Relaxed surfaces of Nb5GaSb2 (I4/mcm)

Miller indices refer to the conventional cell with roughly a = 10.6 Å, c = 5.2 Å. A slab's termination, or an adsorbate's site, needn't be the most stable one. Unless it was free, the lattice is the bulk crystal's, which may come from another functional.

A (100) slab (4 Ga, 20 Nb and 8 Sb atoms), relaxed in r2SCAN:
32
Lattice="5.2135 0 0 0 10.5876 0 0 0 24.7305" pbc="T T F"
Nb 0 0.739 7.823
Sb 0 3.519 7.805
Sb 2.607 7.068 7.805
Nb 2.607 9.849 7.823
Nb 2.607 2.155 8.853
Nb 0 8.432 8.853
Nb 1.303 5.294 9.672
Nb 3.91 5.294 9.672
Ga 1.303 0 9.988
Ga 3.91 0 9.988
Nb 0 2.338 10.46
Nb 2.607 8.249 10.46
Sb 2.607 3.439 11.409
Sb 0 7.149 11.409
Nb 2.607 0.75 12.227
Nb 0 9.838 12.227
Nb 0 4.544 12.503
Nb 2.607 6.043 12.503
Sb 0 1.855 13.321
Sb 2.607 8.733 13.321
Nb 2.607 2.956 14.27
Nb 0 7.632 14.27
Ga 1.303 5.294 14.742
Ga 3.91 5.294 14.742
Nb 1.303 0 15.059
Nb 3.91 0 15.059
Nb 0 3.139 15.877
Nb 2.607 7.449 15.877
Sb 2.607 1.775 16.925
Nb 2.607 4.555 16.908
Nb 0 6.033 16.908
Sb 0 8.813 16.925

A (101) slab (6 Ga, 30 Nb and 12 Sb atoms), relaxed in r2SCAN:
48
Lattice="7.9274 0 0 0.8572 7.881 0 0 0 28.136" pbc="T T F"
Sb 6.02 0.714 7.764
Nb 1.412 4.468 7.854
Ga 2.093 1.88 8.042
Nb 6.84 5.795 8.162
Sb 3.824 5.899 8.22
Nb 4.549 3.16 8.331
Nb 1.417 7.465 8.653
Nb 7.567 2.787 9.076
Nb 3.732 0.357 9.646
Nb 2.734 3.563 10.286
Nb 5.576 5.111 10.394
Sb 8.367 5.181 10.395
Ga 1.303 1.27 10.591
Nb 7.573 7.876 10.67
Sb 5.195 2.344 11.018
Nb 2.751 6.539 11.211
Nb 7.699 2.94 12.157
Sb 5.244 7.113 12.432
Nb 2.905 1.571 12.798
Ga 0.42 0.35 12.869
Nb 4.866 4.376 12.919
Nb 7.721 5.914 13.115
Sb 2.05 4.226 13.217
Nb 5.854 1.245 13.753
Nb 2.931 6.636 14.383
Sb 6.735 3.655 14.919
Nb 1.063 1.967 15.021
Nb 3.918 3.504 15.217
Nb 5.879 6.31 15.338
Ga 8.365 7.531 15.267
Sb 3.54 0.768 15.704
Nb 1.085 4.941 15.979
Nb 6.034 1.342 16.925
Sb 3.589 5.537 17.118
Nb 1.212 0.005 17.466
Ga 7.482 6.611 17.545
Sb 0.418 2.7 17.741
Nb 3.208 2.77 17.742
Nb 6.051 4.318 17.85
Nb 5.053 7.523 18.49
Nb 1.218 5.094 19.06
Nb 7.368 0.416 19.483
Nb 4.235 4.721 19.805
Sb 4.961 1.982 19.916
Nb 1.945 2.086 19.974
Ga 6.692 6.001 20.094
Nb 7.373 3.413 20.282
Sb 2.765 7.166 20.372

A (110) slab (4 Ga, 20 Nb and 8 Sb atoms), relaxed in r2SCAN with the first 11 atoms held:
32
Lattice="5.2135 0 0 2.6067 7.4866 0 0 0 28.197" pbc="T T F"
Nb 5.213 1.106 11.764
Nb 5.213 6.381 11.764
Sb 2.607 1.22 13.32
Nb 1.303 3.743 13.32
Nb 3.91 3.743 13.32
Sb 2.607 6.266 13.32
Nb 5.213 1.106 14.877
Nb 5.213 6.381 14.877
Sb 5.213 3.743 15.843
Nb 2.607 2.187 15.958
Nb 2.607 5.3 15.958
Nb 2.607 0.771 7.569
Nb 2.607 6.716 7.569
Sb 2.607 3.743 7.928
Nb 5.213 2.017 8.499
Nb 5.213 5.47 8.499
Ga 1.303 0 9.726
Ga 3.91 0 9.726
Nb 2.607 2.258 10.542
Nb 2.607 5.228 10.542
Sb 5.213 3.743 10.744
Ga 1.303 0 17.099
Ga 3.91 0 17.099
Nb 5.213 2.162 18.197
Sb 2.607 3.743 18.167
Nb 5.213 5.325 18.197
Nb 2.607 1.111 19.333
Nb 2.607 6.375 19.333
Nb 1.336 3.743 20.558
Nb 3.877 3.743 20.558
Sb 5.213 1.246 20.975
Sb 5.213 6.241 20.975

A (001) slab (8 Ga, 40 Nb and 16 Sb atoms), relaxed in r2SCAN:
64
Lattice="10.5876 0 0 0 10.5876 0 0 0 25.2069" pbc="T T F"
Ga 0 0 7.564
Nb 0 5.294 7.55
Sb 1.971 3.493 8.363
Sb 8.616 7.095 8.363
Sb 7.168 1.742 8.506
Sb 3.42 8.845 8.506
Nb 9.998 2.402 8.836
Nb 0.59 8.186 8.836
Nb 2.236 0.761 8.928
Nb 4.659 2.886 8.923
Nb 7.789 4.486 8.933
Nb 2.799 6.101 8.933
Nb 5.929 7.701 8.923
Nb 8.352 9.827 8.928
Ga 5.294 5.294 9.728
Nb 5.294 0 9.763
Nb 0 5.294 9.953
Ga 0 0 10.114
Nb 6.082 3.02 11.188
Nb 2.996 4.539 11.234
Nb 7.591 6.048 11.234
Nb 4.506 7.567 11.188
Nb 8.27 0.78 11.263
Sb 3.548 1.761 11.322
Nb 0.803 2.317 11.285
Nb 9.785 8.271 11.285
Sb 7.039 8.826 11.322
Nb 2.318 9.808 11.263
Sb 8.864 3.518 11.399
Sb 1.724 7.07 11.399
Nb 5.294 0 12.52
Ga 5.294 5.294 12.526
Ga 0 0 12.681
Nb 0 5.294 12.687
Sb 7.018 1.776 13.808
Sb 3.57 8.812 13.808
Nb 4.491 2.977 13.922
Sb 1.745 3.533 13.885
Nb 7.612 4.514 13.944
Nb 2.976 6.074 13.944
Sb 8.842 7.055 13.885
Nb 6.096 7.611 13.922
Nb 2.298 0.754 13.973
Nb 9.8 2.274 14.019
Nb 0.788 8.314 14.019
Nb 8.29 9.833 13.973
Ga 5.294 5.294 15.093
Nb 5.294 0 15.254
Nb 0 5.294 15.444
Ga 0 0 15.479
Nb 8.093 0.807 16.274
Nb 0.635 2.407 16.284
Nb 3.058 4.533 16.279
Nb 7.529 6.055 16.279
Nb 9.953 8.18 16.284
Nb 2.495 9.78 16.274
Nb 5.883 2.892 16.371
Nb 4.704 7.696 16.371
Sb 8.713 3.551 16.701
Sb 1.874 7.036 16.701
Sb 3.323 1.801 16.844
Sb 7.265 8.787 16.844
Ga 5.294 5.294 17.642
Nb 5.294 0 17.657

A (211) slab (6 Ga, 30 Nb and 12 Sb atoms), relaxed in r2SCAN:
48
Lattice="7.9274 0 0 -2.5715 10.5163 0 0 0 24.7663" pbc="T T F"
Nb 5.99 4.319 7.714
Ga -0.033 6.091 7.88
Nb 5.448 7.186 7.948
Sb 2.911 8.325 7.948
Nb -0.029 8.893 7.972
Sb 2.044 1.255 8.107
Nb 4.746 0.363 8.546
Sb 3.467 5.193 8.619
Nb 5.327 9.824 8.965
Sb 6.847 2.117 9.096
Nb 1.006 3.974 9.153
Nb 4.057 2.606 9.775
Nb 6.039 5.174 10.118
Ga -1.132 7.785 10.093
Nb 1.37 6.757 10.162
Nb 0.295 10.092 10.416
Nb 4.078 7.471 10.689
Nb 5.876 0.277 11.031
Nb 1.005 1.802 11.019
Nb 3.105 4.407 11.44
Ga -2.179 9.591 11.586
Sb 0.319 4.652 11.868
Nb 5.974 2.954 12.083
Sb 1.915 8.734 12.299
Sb 3.441 1.783 12.468
Nb -0.618 7.562 12.683
Sb 5.037 5.864 12.899
Ga 7.535 0.925 13.18
Nb 2.251 6.11 13.327
Nb 4.351 8.715 13.748
Nb -0.52 10.239 13.736
Nb 1.278 3.045 14.077
Nb 5.061 0.424 14.35
Nb 3.986 3.759 14.604
Nb -0.683 5.343 14.648
Ga 6.488 2.732 14.674
Nb 1.299 7.91 14.991
Nb 4.35 6.542 15.613
Sb -1.491 8.399 15.67
Nb 0.029 0.692 15.802
Sb 1.889 5.323 16.148
Nb 0.61 10.153 16.22
Sb 3.312 9.261 16.66
Nb 5.385 1.623 16.794
Sb 2.445 2.192 16.818
Nb -0.092 3.331 16.818
Ga 5.389 4.426 16.886
Nb -0.634 6.197 17.052

A (112) slab (10 Ga, 50 Nb and 20 Sb atoms), relaxed in r2SCAN:
80
Lattice="7.9274 0 0 0 14.9732 0 0 0 27.0889" pbc="T T F"
Nb 6.776 3.743 7.652
Sb 2.959 11.23 7.671
Nb 2.609 2.202 8.129
Nb 2.609 5.285 8.129
Sb 5.321 1.247 8.293
Sb 5.321 6.24 8.293
Ga 1.187 7.542 8.434
Nb 3.638 8.584 8.396
Nb 3.638 13.875 8.396
Ga 1.187 14.917 8.434
Sb 7.552 11.23 9.305
Nb 6.701 8.541 9.44
Nb 6.701 13.919 9.44
Nb 7.839 2.124 9.49
Nb 7.839 5.362 9.49
Nb 4.808 3.743 9.616
Nb 4.855 11.23 9.714
Nb 1.872 9.666 10.12
Nb 1.872 12.794 10.12
Nb 2.97 1.088 10.471
Sb 2.01 3.743 10.459
Nb 2.97 6.398 10.471
Ga 0.545 0.018 11.125
Ga 0.545 7.469 11.125
Sb 4.359 8.753 11.139
Sb 4.359 13.706 11.139
Nb 5.934 1.039 11.505
Nb 5.934 6.448 11.505
Sb 6.771 3.743 11.814
Nb 6.906 9.668 11.927
Nb 6.906 12.791 11.927
Nb 4.05 3.743 12.336
Nb 3.97 11.23 12.3
Sb 1.172 11.23 12.69
Nb 1.009 2.199 12.785
Nb 1.009 5.288 12.785
Nb 2.068 8.602 13.077
Nb 2.068 13.858 13.077
Sb 3.535 1.234 13.544
Sb 3.535 6.252 13.544
Ga 7.499 7.503 13.544
Ga 7.499 14.957 13.544
Nb 5.002 8.602 14.012
Nb 5.002 13.858 14.012
Nb 6.062 2.199 14.304
Nb 6.062 5.288 14.304
Sb 5.898 11.23 14.399
Nb 3.02 3.743 14.753
Nb 3.1 11.23 14.789
Nb 0.165 9.668 15.162
Nb 0.165 12.791 15.162
Sb 0.3 3.743 15.275
Nb 1.136 1.039 15.584
Nb 1.136 6.448 15.584
Sb 2.711 8.753 15.95
Sb 2.711 13.706 15.95
Ga 6.525 0.018 15.964
Ga 6.525 7.469 15.964
Nb 4.1 1.088 16.618
Sb 5.06 3.743 16.63
Nb 4.1 6.398 16.618
Nb 5.198 9.666 16.969
Nb 5.198 12.794 16.969
Nb 2.216 11.23 17.375
Nb 2.263 3.743 17.473
Nb 7.159 2.124 17.598
Nb 7.159 5.362 17.598
Nb 0.37 8.541 17.649
Nb 0.37 13.919 17.649
Sb 7.445 11.23 17.784
Ga 5.883 7.542 18.655
Nb 3.433 8.584 18.693
Nb 3.433 13.875 18.693
Ga 5.883 14.917 18.655
Sb 1.75 1.247 18.795
Sb 1.75 6.24 18.795
Nb 4.461 2.202 18.959
Nb 4.461 5.285 18.959
Nb 0.294 3.743 19.437
Sb 4.112 11.23 19.418

A (321) slab (10 Ga, 50 Nb and 20 Sb atoms), relaxed in r2SCAN:
80
Lattice="7.9274 0 0 3.6416 14.4069 0 0 0 26.767" pbc="T T F"
Sb 3.495 4.531 7.276
Sb 2.02 0.164 7.565
Ga 6.669 6.676 7.641
Nb 8.315 8.671 7.827
Nb 1.212 2.994 8.123
Nb 6.101 11.739 8.1
Nb 8.367 13.985 8.224
Sb 6.706 1.555 8.31
Sb 9.01 11.376 8.398
Nb 9.232 6.074 8.463
Nb 3.579 10.163 8.484
Nb 5.971 4.396 8.792
Ga 5.89 8.999 8.754
Nb 3.927 1.968 8.898
Nb 4.082 6.89 8.904
Nb 3.548 13.001 8.894
Sb 9.835 8.499 10.035
Nb 3.083 4.017 10.129
Nb 6.525 13.505 10.178
Nb 0.955 1.433 10.34
Sb 8.217 4.397 10.45
Nb 7.287 7.29 10.411
Ga 5.003 11.202 10.413
Nb 9.536 14.394 10.703
Nb 7.515 10.217 10.797
Sb 5.092 5.738 11.235
Nb 4.418 8.675 11.215
Nb 10.315 11.141 11.225
Nb 6.019 2.887 11.267
Nb 2.282 6.115 11.517
Ga 4.077 13.349 11.505
Sb 3.473 1.71 11.691
Sb 8.053 12.71 12.395
Ga 7.515 1.06 12.746
Nb 9.293 8.2 12.771
Nb 1.212 3.314 12.865
Nb 7.281 5.654 13.004
Sb 6.537 8.633 13.049
Nb 5.563 11.513 12.99
Nb 4.133 4.167 13.326
Nb 2.08 0.04 13.441
Sb 3.318 9.98 13.718
Nb 4.292 7.1 13.777
Nb 10.501 12.959 13.763
Nb 5.001 0.892 13.902
Ga 6.626 3.147 14.021
Nb 8.489 10.413 13.996
Sb 1.802 5.903 14.372
Sb 2.74 2.496 15.076
Ga 5.778 5.265 15.262
Nb 7.573 12.498 15.25
Nb 8.122 1.32 15.5
Nb 7.467 7.473 15.542
Sb 4.763 12.875 15.532
Nb 5.437 9.938 15.552
Nb 2.34 8.397 15.97
Nb 8.246 4.219 16.064
Sb 9.565 14.216 16.317
Nb 5.258 2.774 16.427
Ga 4.851 7.411 16.354
Nb 10.495 11.324 16.356
Nb 3.13 0.189 16.638
Nb 3.33 5.108 16.589
Sb 7.947 10.115 16.732
Nb 2.286 2.238 17.869
Nb 6.307 5.612 17.873
Nb 5.773 11.723 17.863
Ga 3.964 9.615 18.013
Nb 3.884 14.218 17.975
Nb 6.276 8.451 18.283
Nb 8.551 12.54 18.304
Sb 8.772 7.237 18.369
Sb 7.434 2.652 18.457
Nb 1.488 4.629 18.543
Nb 5.001 1.212 18.644
Nb 3.754 6.874 18.667
Nb 9.468 9.943 18.94
Ga 3.186 11.938 19.126
Sb 4.193 4.042 19.202
Sb 6.36 14.083 19.491

A (411) slab (10 Ga, 50 Nb and 20 Sb atoms), relaxed in r2SCAN:
80
Lattice="10.8261 0 0 1.4113 11.7169 0 0 0 25.4108" pbc="T T F"
Sb 11.371 9.361 7.541
Ga 8.106 6.702 7.597
Nb 7.296 0.607 7.724
Sb 2.898 1.703 7.849
Sb 9.859 1.712 7.84
Nb 3.378 8.69 7.765
Nb 5.574 5.607 8.106
Sb 2.648 6.007 8.1
Nb 7.966 4.011 8.202
Nb 5.876 10.995 8.28
Nb 0.852 3.867 8.355
Ga 6.077 8.266 8.37
Nb 8.502 9.49 8.391
Nb 2.594 11.243 8.447
Nb 5.631 2.258 8.669
Nb 10.579 6.758 8.779
Nb 3.577 3.771 9.675
Nb 10.715 11.245 9.749
Nb 1.834 8.433 10.044
Ga 4.284 9.657 9.983
Sb 6.342 0.045 10.22
Nb 0.715 1.979 10.271
Sb 9.744 4.554 10.304
Nb 7.722 6.817 10.326
Nb 4.478 6.892 10.334
Nb 8.236 2.168 10.49
Sb 6.231 4.425 10.471
Nb 3.41 0.561 10.572
Nb 1.694 5.191 10.812
Sb 9.711 8.792 10.75
Nb 6.716 9.345 11.064
Ga 2.34 11.01 11.056
Nb 5.522 2.218 12.009
Ga 9.902 0.728 12.156
Sb 2.573 2.901 12.243
Nb 10.625 6.504 12.152
Sb 2.485 7.256 12.624
Nb 8.909 11.116 12.63
Nb 7.882 4.75 12.672
Nb 4.028 9.564 12.657
Nb 11.416 9.74 12.739
Nb 10.388 3.374 12.781
Nb 4.444 4.926 12.754
Sb 5.987 7.234 12.787
Sb 5.898 11.589 13.167
Ga 7.984 2.045 13.255
Nb 8.673 7.987 13.259
Nb 1.538 0.555 13.402
Nb 1.755 5.146 14.347
Ga 6.132 3.481 14.355
Nb 6.777 9.299 14.599
Sb 9.587 5.698 14.661
Nb 3.65 2.212 14.838
Nb 9.65 0.606 14.921
Sb 2.24 10.065 14.94
Nb 6.346 0.794 15.139
Nb 3.994 7.598 15.076
Nb 11.575 7.673 15.084
Sb 9.554 9.936 15.107
Sb 0.718 2.729 15.191
Ga 4.187 4.834 15.427
Nb 6.638 6.057 15.367
Nb 8.582 3.246 15.662
Nb 4.895 10.719 15.736
Nb 8.718 7.732 16.632
Nb 1.429 0.515 16.741
Nb 5.878 3.247 16.964
Nb 10.796 5.001 17.019
Ga 2.394 6.225 17.041
Nb 2.596 3.496 17.131
Nb 7.62 10.624 17.056
Nb 11.332 10.48 17.208
Sb 5.824 8.483 17.311
Nb 2.897 8.883 17.305
Sb 4.162 1.07 17.561
Sb 8.027 1.062 17.571
Nb 5.094 5.8 17.646
Nb 10.59 2.167 17.687
Ga 11.191 7.788 17.814
Sb 7.927 5.129 17.87

A (111) slab (10 Ga, 50 Nb and 20 Sb atoms), relaxed in r2SCAN:
80
Lattice="11.8016 0 0 -2.3031 11.5747 0 0 0 25.4758" pbc="T T F"
Sb 5.479 6.892 7.388
Sb 4.393 10.992 7.793
Ga 7.608 3.418 8.303
Ga 0.661 9.185 8.322
Nb 10.126 4.339 8.395
Nb 0.169 6.554 8.365
Nb 6.861 9.074 8.419
Nb 1.769 3.423 8.546
Sb 3.841 1.623 8.594
Nb 4.968 4.298 8.556
Nb -0.857 11.513 8.605
Nb 3.363 8.603 8.746
Nb 8.716 0.972 8.82
Nb 7.696 6.073 9.038
Sb 11.304 1.92 9.119
Nb 9.834 8.661 9.089
Sb 2.7 5.914 9.355
Nb 6.365 1.614 10.021
Nb 2.152 10.785 10.029
Nb 8.738 10.916 10.321
Nb 5.236 6.712 10.361
Nb 5.394 10.153 10.373
Sb 10.129 6.21 10.47
Nb 0.553 4.315 10.589
Ga 6.529 4.266 10.699
Ga -0.41 10.112 10.748
Nb 9.169 3.592 10.8
Nb 0.711 7.634 10.821
Nb 1.779 1.332 10.894
Nb 3.798 3.77 10.934
Sb 7.477 8.407 11.013
Sb 3.208 8.675 11.627
Sb 8.653 0.966 11.665
Sb 4.265 1.332 12.282
Nb 7.933 5.977 12.315
Nb 9.938 8.403 12.321
Nb 2.628 6.034 12.444
Nb 11.156 2.029 12.465
Nb 4.119 11.137 12.612
Ga 5.291 5.277 12.743
Ga -1.693 11.14 12.733
Nb -0.521 5.28 12.864
Nb 6.546 2.814 13.011
Nb 0.97 10.383 13.032
Sb 1.635 3.511 13.194
Nb 5.461 8.014 13.155
Nb 7.467 10.44 13.161
Sb 9.05 3.877 13.811
Sb 0.39 7.742 13.848
Nb 2.103 1.072 14.541
Sb 7.922 8.01 14.463
Nb 4.122 3.51 14.582
Nb 8.534 1.251 14.676
Ga 4.007 6.306 14.728
Nb 2.887 8.784 14.655
Ga 11.173 0.576 14.776
Nb 5.348 0.527 14.887
Sb 5.271 10.207 15.006
Nb 10.005 6.264 15.103
Nb -1.638 9.705 15.114
Nb 6.661 5.501 15.155
Nb 1.446 5.632 15.446
Nb -0.464 3.228 15.455
Sb 0.898 10.503 16.12
Sb 6.398 2.922 16.357
Nb 5.566 7.756 16.387
Nb 7.704 10.344 16.438
Nb 8.987 3.87 16.656
Nb 0.234 7.814 16.73
Nb 0.933 0.545 16.92
Nb 4.132 1.42 16.93
Sb 2.06 3.219 16.882
Nb 4.454 4.904 16.871
Nb 7.577 0.504 17.081
Nb 8.539 7.344 17.057
Nb 3.429 9.863 17.111
Ga 10.095 1.425 17.173
Ga 2.937 7.232 17.153
Sb -0.795 5.425 17.683
Sb -1.881 9.525 18.088

A (210) slab (10 Ga, 50 Nb and 20 Sb atoms), relaxed in r2SCAN:
80
Lattice="5.2135 0 0 0 23.6747 0 0 0 27.7002" pbc="T T F"
Nb 0 21.82 7.904
Sb 0 14.208 8.142
Sb 0 3.842 8.68
Nb 2.607 5.166 8.782
Nb 2.607 21.455 8.848
Sb 0 19.314 8.881
Ga 1.316 0.167 9.029
Ga 3.897 0.167 9.029
Nb 0 6.662 9.439
Nb 1.336 12.019 9.41
Nb 3.877 12.019 9.41
Nb 2.607 2.555 9.472
Sb 0 9.521 9.505
Nb 0 16.622 9.458
Nb 2.607 14.985 9.874
Nb 2.607 18.109 9.967
Sb 2.607 7.24 10.567
Nb 0 21.882 10.668
Nb 0 1.846 10.804
Nb 0 14.188 11.136
Nb 1.302 4.741 11.336
Nb 3.912 4.741 11.336
Nb 2.607 9.923 11.416
Sb 2.607 20.479 11.431
Nb 2.607 23.279 11.486
Sb 2.607 12.736 11.698
Ga 1.315 16.547 11.739
Ga 3.898 16.547 11.739
Nb 0 18.961 11.861
Nb 0 7.838 11.983
Nb 0 11.134 12.062
Sb 2.607 2.333 12.192
Sb 0 23.649 12.942
Nb 2.607 18.379 13.31
Nb 2.607 7.072 13.395
Nb 2.607 14.848 13.381
Nb 0 2.718 13.616
Sb 0 5.588 13.769
Ga 1.308 9.47 13.85
Ga 3.905 9.47 13.85
Sb 0 13.352 13.931
Nb 1.321 21.307 13.85
Nb 3.893 21.307 13.85
Nb 0 16.222 14.084
Nb 2.607 4.092 14.319
Nb 2.607 11.868 14.305
Nb 2.607 0.561 14.39
Sb 0 18.965 14.759
Sb 2.607 16.606 15.508
Nb 0 7.806 15.638
Nb 0 11.102 15.717
Nb 0 23.653 15.84
Ga 1.315 2.393 15.961
Ga 3.898 2.393 15.961
Sb 2.607 6.204 16.002
Nb 2.607 19.336 16.215
Nb 2.607 9.017 16.284
Sb 2.607 22.136 16.269
Nb 1.302 14.198 16.364
Nb 3.912 14.198 16.364
Nb 0 4.751 16.564
Nb 0 17.093 16.896
Nb 0 20.732 17.032
Sb 2.607 11.7 17.134
Nb 2.607 0.831 17.733
Nb 2.607 3.955 17.826
Nb 0 2.318 18.243
Sb 0 9.419 18.195
Nb 2.607 16.385 18.229
Nb 1.336 6.921 18.29
Nb 3.877 6.921 18.29
Nb 0 12.277 18.261
Ga 1.316 18.773 18.671
Ga 3.897 18.773 18.671
Sb 0 23.3 18.82
Nb 2.607 13.773 18.918
Nb 2.607 21.159 18.853
Sb 0 15.097 19.02
Sb 0 4.732 19.558
Nb 0 20.794 19.796

A (110) slab (8 Ga, 40 Nb and 16 Sb atoms), relaxed in r2SCAN:
64
Lattice="5.2135 0 0 0 14.9732 0 0 0 29.7532" pbc="T T F"
Sb 2.607 8.693 7.207
Sb 2.607 13.766 7.207
Nb 1.302 11.23 7.685
Nb 3.912 11.23 7.685
Nb 0 8.503 9.002
Nb 0 13.957 9.002
Nb 2.607 0.837 9.117
Nb 2.607 6.65 9.117
Sb 2.607 3.743 9.453
Nb 2.607 9.613 10.003
Nb 2.607 12.846 10.003
Nb 0 2.061 10.07
Nb 0 5.425 10.07
Sb 0 11.23 10.061
Ga 1.293 7.524 11.233
Ga 3.921 7.524 11.233
Ga 1.293 14.935 11.233
Ga 3.921 14.935 11.233
Nb 2.607 2.245 12.072
Nb 2.607 5.241 12.072
Sb 0 3.743 12.283
Nb 0 9.659 12.312
Sb 2.607 11.23 12.345
Nb 0 12.801 12.312
Nb 0 1.118 13.337
Nb 0 6.369 13.337
Nb 2.607 8.623 13.387
Nb 2.607 13.837 13.387
Sb 2.607 1.239 14.788
Nb 1.289 3.743 14.841
Nb 3.925 3.743 14.841
Sb 2.607 6.248 14.788
Nb 1.318 11.23 14.913
Nb 3.896 11.23 14.913
Sb 0 8.726 14.965
Sb 0 13.734 14.965
Nb 0 1.136 16.366
Nb 0 6.351 16.366
Nb 2.607 8.604 16.416
Nb 2.607 13.856 16.416
Nb 2.607 2.173 17.442
Sb 0 3.743 17.408
Nb 2.607 5.314 17.442
Sb 2.607 11.23 17.47
Nb 0 9.732 17.682
Nb 0 12.728 17.682
Ga 1.314 0.038 18.52
Ga 3.9 0.038 18.52
Ga 1.314 7.449 18.52
Ga 3.9 7.449 18.52
Sb 2.607 3.743 19.692
Nb 2.607 9.548 19.683
Nb 2.607 12.912 19.683
Nb 0 2.127 19.75
Nb 0 5.36 19.75
Sb 0 11.23 20.3
Nb 0 8.323 20.636
Nb 0 14.136 20.636
Nb 2.607 1.017 20.751
Nb 2.607 6.47 20.751
Nb 1.305 3.743 22.068
Nb 3.909 3.743 22.068
Sb 0 1.207 22.546
Sb 0 6.28 22.546
